Relaxed structures: I-42d SiO2(001) on Pm-3m RbCaF3(100)

4 cells of SiO2(001) on 5 of RbCaF3(100), with [100] along [012]; the film is strained by +1.6% and +1.6% in the plane and −1.2% along its normal. The learned potential PET-MAD placed the film on the substrate, for up to three pairs of terminations. DFT then relaxed up to 6 Å on each side of the interface, with the rest of the substrate held and the rest of the film rigid, and the same atoms of each slab alone.

The strained slab of I-42d SiO2(001) alone (80 O and 40 Si atoms), relaxed in r2SCAN+rVV10:
120
Lattice="4.4376 8.8753 0 -8.8753 4.4376 0 0 0 32" pbc="T T F"
O -2.409 4.575 7.093
O -4.623 11.237 7.095
Si -2.949 5.176 8.376
Si -5.167 11.832 8.379
O -0.363 0.199 8.615
O -2.581 6.857 8.605
O -4.574 5.102 8.724
O 2.082 7.318 8.722
Si 0.394 1.516 8.848
Si -1.824 8.173 8.842
O -0.439 2.838 8.97
O -2.656 9.495 8.969
O -6.944 6.148 9.117
O -0.287 8.367 9.111
O -2.286 4.645 9.816
Si -5.648 5.394 9.848
Si 1.008 7.615 9.845
O -4.507 11.296 9.819
Si -1.355 3.428 10.204
Si -3.574 10.08 10.204
O -6.4 4.145 10.554
O 0.256 6.37 10.557
O -2.225 2.193 10.76
O -4.442 8.842 10.755
O -4.977 6.294 11.006
O 1.68 8.52 11
O -0.274 3.903 11.321
O -2.495 10.556 11.324
Si -0.034 5.422 11.831
Si -4.61 7.638 11.806
Si 2.046 9.86 11.806
Si -2.254 12.075 11.831
O -1.022 0.913 12.667
O -1.337 5.82 12.691
O -3.242 7.569 12.668
O -3.556 12.477 12.691
O -5.374 3.275 12.755
O 1.283 5.495 12.756
O -5.862 7.9 12.775
O 0.795 10.118 12.776
Si -0.07 0.045 13.649
Si -4.508 2.264 13.649
Si 2.148 4.483 13.649
Si -2.289 6.702 13.649
O -3.501 3.147 14.551
O 1.142 3.599 14.55
O -7.939 5.366 14.551
O -3.296 5.818 14.55
O -1.282 7.584 14.551
O 3.36 8.037 14.55
O -5.72 9.803 14.551
O -1.077 10.255 14.55
Si 1.039 2.264 15.452
Si -3.398 4.483 15.452
Si 3.258 6.702 15.452
Si -1.18 8.921 15.452
O -0.297 2.367 16.353
O -2.064 4.381 16.354
O -4.734 4.585 16.353
O -6.501 6.6 16.354
O 1.922 6.804 16.353
O 0.155 8.819 16.354
O -2.515 9.023 16.353
O -4.282 11.037 16.354
Si -1.18 3.373 17.254
Si -5.617 5.592 17.254
Si 1.039 7.811 17.254
Si -3.398 10.03 17.254
O -2.187 2.49 18.155
O -0.173 4.256 18.156
O -6.624 4.708 18.155
O -4.611 6.475 18.156
O 0.032 6.927 18.155
O 2.046 8.694 18.156
O -4.405 9.146 18.155
O -2.392 10.913 18.156
Si -2.289 1.155 19.057
Si -6.727 3.373 19.057
Si -0.07 5.592 19.057
Si -4.508 7.811 19.057
O -1.01 1.018 20.018
O -5.447 3.237 20.018
O 1.209 5.456 20.018
O -1.404 5.746 19.953
O -3.229 7.675 20.018
O -5.842 7.965 19.953
O 0.815 10.183 19.953
O -3.623 12.402 19.953
Si 0.052 0.168 20.878
Si -4.386 2.387 20.878
Si 2.271 4.606 20.878
Si -2.167 6.825 20.878
O -3.355 3.455 21.499
O -7.792 5.674 21.499
O -1.136 7.893 21.499
O -5.573 10.111 21.499
O 1.546 3.785 22.064
O -2.892 6.004 22.064
O 3.765 8.223 22.064
O -0.673 10.441 22.064
Si -3.024 4.519 22.67
Si -7.461 6.738 22.67
Si -0.805 8.957 22.67
Si -5.243 11.176 22.67
O -1.632 4.026 23.338
O -6.069 6.245 23.338
O 0.587 8.464 23.338
O -3.851 10.683 23.338
O 0.246 2.302 23.783
O -4.192 4.521 23.783
O 2.465 6.74 23.783
O -1.973 8.958 23.783
Si -1.256 2.689 24.16
Si -5.693 4.908 24.16
Si 0.963 7.127 24.16
Si -3.474 9.346 24.16
O -2.202 1.865 25.002
O -6.64 4.084 25.002
O 0.017 6.302 25.002
O -4.421 8.521 25.002

The interface (25 Ca, 75 F, 80 O, 25 Rb and 40 Si atoms), relaxed in r2SCAN+rVV10:
245
Lattice="4.4376 8.8753 0 -8.8753 4.4376 0 0 0 51.84" pbc="T T F"
F -0.003 2.216 6.749
F -6.664 4.437 6.744
F -2.227 4.437 6.744
F 2.211 4.437 6.744
F -4.441 6.654 6.749
F -0.003 6.654 6.749
F -2.227 8.875 6.744
F 2.211 8.875 6.744
F -4.441 11.091 6.749
F -0.003 11.091 6.749
Ca -2.222 2.218 6.754
Ca -6.66 6.655 6.754
Ca -2.222 6.655 6.754
Ca 2.216 6.655 6.754
Ca -2.222 11.093 6.754
F -2.218 2.219 8.913
Rb -4.441 4.438 8.892
Rb -0.003 4.438 8.892
F -6.655 6.656 8.913
F -2.218 6.656 8.913
F 2.22 6.656 8.913
Rb -4.441 8.875 8.892
Rb -0.003 8.875 8.892
Rb 4.434 8.875 8.892
F -2.218 11.094 8.913
F -4.438 2.219 11.135
Ca -2.219 2.219 11.135
F 0 2.219 11.135
F -6.657 4.438 11.135
F -2.219 4.438 11.135
F 2.219 4.438 11.135
Ca -6.657 6.657 11.135
F -4.438 6.656 11.135
Ca -2.219 6.657 11.135
F 0 6.657 11.135
Ca 2.219 6.657 11.135
F -2.219 8.875 11.135
F 2.219 8.875 11.135
F -4.438 11.094 11.135
Ca -2.219 11.094 11.135
Rb 0 0 13.353
F -2.219 2.219 13.353
Rb -4.438 4.438 13.353
Rb 0 4.438 13.353
F -6.657 6.657 13.353
F -2.219 6.657 13.353
F 2.219 6.657 13.353
Rb -4.438 8.875 13.353
Rb 0 8.875 13.353
F -2.219 11.094 13.353
F -4.438 2.219 15.572
Ca -2.219 2.219 15.572
F 0 2.219 15.572
F -6.657 4.438 15.572
F -2.219 4.438 15.572
F 2.219 4.438 15.572
Ca -6.657 6.657 15.572
F -4.438 6.656 15.572
Ca -2.219 6.657 15.572
F 0 6.657 15.572
Ca 2.219 6.657 15.572
F -2.219 8.875 15.572
F 2.219 8.875 15.572
F -4.438 11.094 15.572
Ca -2.219 11.094 15.572
Rb 0 0 17.791
F -2.219 2.219 17.791
Rb -4.438 4.438 17.791
Rb 0 4.438 17.791
F -6.657 6.657 17.791
F -2.219 6.657 17.791
F 2.219 6.657 17.791
Rb -4.438 8.875 17.791
Rb 0 8.875 17.791
F -2.219 11.094 17.791
F -4.438 2.219 20.01
Ca -2.219 2.219 20.01
F 0 2.219 20.01
F -6.657 4.438 20.01
F -2.219 4.438 20.01
F 2.219 4.438 20.01
Ca -6.657 6.657 20.01
F -4.438 6.656 20.01
Ca -2.219 6.657 20.01
F 0 6.657 20.01
Ca 2.219 6.657 20.01
F -2.219 8.875 20.01
F 2.219 8.875 20.01
F -4.438 11.094 20.01
Ca -2.219 11.094 20.01
Rb -4.491 4.463 22.123
F -2.109 2.266 22.23
Rb 0.098 4.354 22.216
Rb -8.84 4.464 22.243
F -2.466 6.605 22.234
F 2.307 6.674 22.2
Rb -4.503 8.874 22.219
Rb 0.002 8.88 22.152
F -2.332 11.087 22.182
F -6.616 6.68 22.303
F -4.395 2.199 24.124
F -0.054 6.66 24.11
F -6.479 4.492 24.17
F 2.151 4.384 24.326
F -2.167 8.887 24.265
Ca -2.22 2.258 24.408
F -0.036 2.355 24.449
Ca 2.189 6.597 24.403
Ca -2.237 6.665 24.391
F 2.292 8.903 24.422
Ca -2.18 11.181 24.362
F -4.428 11.091 24.548
F -2.271 4.47 24.562
Ca -6.705 6.625 24.695
F -4.416 6.821 24.885
Rb 0.1 8.937 26.145
Rb -0.026 4.377 26.539
Rb -4.63 4.465 26.48
F 1.752 6.62 26.499
Rb -3.725 9.182 26.5
F -1.866 11.051 26.504
F -1.592 7.078 26.823
F -2.801 2.538 26.892
O -7.264 5.923 26.964
Rb 3.775 8.33 26.981
F -6.106 8.531 27.274
O -2.355 5.048 28.147
O 1.486 9.323 28.348
Si -1.875 6.492 28.373
Si -2.955 1.991 28.474
Si -7.127 5.712 28.522
O -2.973 7.616 28.81
O -6.063 4.542 28.903
Si -6.257 8.565 28.869
O -4.268 2.717 29.107
O 1.393 5.107 29.109
O -1.615 2.586 29.184
O -0.522 6.838 29.228
O 0.35 0.812 29.274
O -6.558 7.059 29.294
O -4.881 9.164 29.481
Si -5.265 3.64 29.971
Si 0.67 6.173 30.095
Si -3.629 8.303 30.11
Si -0.748 1.632 30.153
O 1.813 7.149 30.684
O -1.901 11.67 30.848
O -2.513 9.166 30.862
O -4.459 4.582 31.013
O 2.697 9.604 31.048
O 0.118 2.604 31.09
O -4.293 7.243 31.09
O 0.037 5.318 31.314
Si 2.244 8.251 31.799
Si -2.182 10.423 31.832
Si -4.426 5.892 31.94
Si 0.058 3.88 32.046
O 3.523 7.889 32.716
O -3.097 5.831 32.847
O -5.785 6.03 32.808
O 0.953 8.377 32.764
O -0.88 10.206 32.757
O -3.47 10.579 32.787
O 1.395 3.747 32.937
O -1.309 3.792 32.892
Si -2.197 4.838 33.726
Si -6.634 7.056 33.726
Si 0.022 9.275 33.726
Si -4.416 11.494 33.726
O -3.204 3.954 34.627
O -1.19 5.72 34.628
O -7.641 6.173 34.627
O -5.628 7.939 34.628
O -0.985 8.391 34.627
O 1.029 10.158 34.628
O -5.423 10.61 34.627
O -3.409 12.377 34.628
Si -3.306 2.619 35.528
Si -7.744 4.838 35.528
Si -1.087 7.056 35.528
Si -5.525 9.275 35.528
O -0.204 0.503 36.429
O -1.971 2.517 36.43
O -4.642 2.721 36.429
O -6.409 4.736 36.43
O 2.015 4.94 36.429
O 0.248 6.954 36.43
O -2.423 7.159 36.429
O -4.19 9.173 36.43
Si -1.087 1.509 37.331
Si -5.525 3.728 37.331
Si 1.131 5.947 37.331
Si -3.306 8.166 37.331
O -0.081 2.392 38.233
O -4.518 4.611 38.233
O 0.125 5.063 38.231
O 2.138 6.83 38.233
O -4.313 7.282 38.231
O -2.3 9.049 38.233
O 2.343 9.501 38.231
O -2.094 11.72 38.231
Si 0.022 3.728 39.133
Si -4.415 5.947 39.133
Si 2.241 8.166 39.133
Si -2.197 10.385 39.133
O -1.312 3.882 40.029
O -5.749 6.101 40.029
O 0.907 8.319 40.029
O -3.531 10.538 40.029
O 1.302 3.592 40.095
O -3.136 5.811 40.095
O 3.52 8.03 40.095
O -0.917 10.248 40.095
Si -2.074 4.961 40.954
Si -6.512 7.18 40.954
Si 0.144 9.398 40.954
Si -4.293 11.617 40.954
O -1.043 6.029 41.576
O -5.481 8.247 41.576
O 1.175 10.466 41.576
O -3.262 12.685 41.576
O -2.799 4.14 42.14
O -7.237 6.359 42.14
O -0.58 8.577 42.14
O -5.018 10.796 42.14
Si -2.931 2.655 42.746
Si -7.369 4.874 42.746
Si -0.713 7.093 42.746
Si -5.15 9.312 42.746
O -1.539 2.162 43.414
O -5.977 4.381 43.414
O 0.68 6.6 43.414
O -3.758 8.819 43.414
O -4.099 2.657 43.86
O -8.537 4.875 43.86
O -1.88 7.094 43.86
O -6.318 9.313 43.86
Si -1.163 0.825 44.236
Si -5.601 3.044 44.236
Si 1.056 5.263 44.236
Si -3.382 7.482 44.236
O 0.109 4.438 45.078
O -4.329 6.657 45.078
O 2.328 8.876 45.078
O -2.11 11.095 45.078
